Relaxed structures from a DFT study of gaseous Ge(SiMe3)Cl3; name: trichloro(trimethylsilyl)germane

They can include metastable forms and fragments. An ion may have rearranged or come apart. Learned potentials proposed many of the starting structures.

The neutral form of Ge(SiMe3)Cl3 (3 C, 3 Cl, 1 Ge, 9 H and 1 Si atoms, singlet), relaxed in ωB97X-D3(BJ):
17
pbc="F F F"
Ge -1.99 0.546 0.256
C 1.037 -0.034 1.667
Si 0.278 -0.076 -0.035
C 1.006 1.195 -1.187
C 0.24 -1.787 -0.772
H 2.102 -0.315 1.619
H 0.527 -0.738 2.343
H 0.967 0.974 2.105
H 2.07 0.976 -1.377
H 0.937 2.205 -0.754
H 0.48 1.199 -2.154
H -0.27 -2.495 -0.1
H -0.289 -1.789 -1.737
H 1.265 -2.155 -0.942
Cl -3.084 0.571 -1.591
Cl -2.214 2.507 1.101
Cl -3.062 -0.783 1.558

The cation of Ge(SiMe3)Cl3 (3 C, 3 Cl, 1 Ge, 9 H and 1 Si atoms, charge +1, doublet), relaxed in ωB97X-D3(BJ):
17
pbc="F F F"
Ge -2.081 0.575 0.267
C 0.995 -0.02 1.7
Si 0.47 -0.13 -0.06
C 0.965 1.228 -1.199
C 0.184 -1.801 -0.776
H 2.068 -0.286 1.739
H 0.452 -0.731 2.34
H 0.89 0.998 2.102
H 2.034 1.077 -1.445
H 0.868 2.218 -0.731
H 0.401 1.205 -2.143
H -0.347 -2.466 -0.08
H -0.358 -1.756 -1.733
H 1.177 -2.248 -0.974
Cl -2.88 0.526 -1.665
Cl -1.979 2.49 1.103
Cl -2.858 -0.879 1.555

The anion of Ge(SiMe3)Cl3 (3 C, 3 Cl, 1 Ge, 9 H and 1 Si atoms, charge -1, doublet), relaxed in ωB97X-D3(BJ):
17
pbc="F F F"
Ge -1.933 1.179 -0.22
C 0.685 -0.039 1.76
Si 0.125 -0.015 -0.032
C 1.409 0.86 -1.091
C -0.104 -1.779 -0.63
H 1.627 -0.604 1.872
H -0.086 -0.513 2.388
H 0.832 0.987 2.128
H 2.387 0.349 -1.041
H 1.541 1.899 -0.747
H 1.082 0.884 -2.143
H -0.886 -2.278 -0.037
H -0.426 -1.787 -1.682
H 0.833 -2.354 -0.533
Cl -2.533 0.304 -2.379
Cl -1.314 2.963 1.276
Cl -3.24 -0.057 1.11

The neutral form of Ge(SiMe3)Cl2 (3 C, 2 Cl, 1 Ge, 9 H and 1 Si atoms, doublet), relaxed in ωB97X-D3(BJ):
16
pbc="F F F"
Ge -0.429 -0.887 -2.129
C 0.777 -1.475 1.045
Si -0.082 -0.097 0.128
C 0.992 1.415 -0.054
C -1.766 0.302 0.82
H 1.024 -1.155 2.07
H 1.714 -1.754 0.538
H 0.141 -2.372 1.111
H 0.489 2.178 -0.668
H 1.947 1.16 -0.539
H 1.209 1.851 0.936
H -2.282 1.039 0.186
H -1.671 0.73 1.833
H -2.397 -0.597 0.888
Cl -1.235 0.82 -3.214
Cl 1.569 -1.158 -2.949

The cation of Ge(SiMe3)Cl2 (3 C, 2 Cl, 1 Ge, 9 H and 1 Si atoms, charge +1, singlet), relaxed in ωB97X-D3(BJ):
16
pbc="F F F"
Ge -0.169 -0.513 -2.118
C 0.796 -1.468 0.962
Si 0.007 0.057 0.282
C 1.093 1.552 0.188
C -1.758 0.361 0.731
H 0.984 -1.305 2.038
H 1.765 -1.681 0.486
H 0.147 -2.353 0.871
H 0.625 2.379 -0.366
H 2.077 1.329 -0.251
H 1.266 1.904 1.221
H -2.204 1.169 0.132
H -1.794 0.674 1.789
H -2.377 -0.543 0.631
Cl -1.721 0.013 -3.402
Cl 1.264 -1.575 -3.193

The anion of Ge(SiMe3)Cl2 (3 C, 2 Cl, 1 Ge, 9 H and 1 Si atoms, charge -1, singlet), relaxed in ωB97X-D3(BJ):
16
pbc="F F F"
Ge -0.049 1.698 -1.93
C -1.868 -0.412 0.289
Si -0.084 0.004 -0.198
C 0.825 0.504 1.374
C 0.707 -1.601 -0.822
H -2.372 0.492 0.669
H -2.442 -0.777 -0.579
H -1.907 -1.187 1.075
H 0.785 -0.295 2.136
H 0.375 1.419 1.791
H 1.878 0.725 1.142
H 1.754 -1.413 -1.11
H 0.177 -1.986 -1.71
H 0.696 -2.39 -0.048
Cl 2.251 1.913 -1.686
Cl -0.727 3.304 -0.394
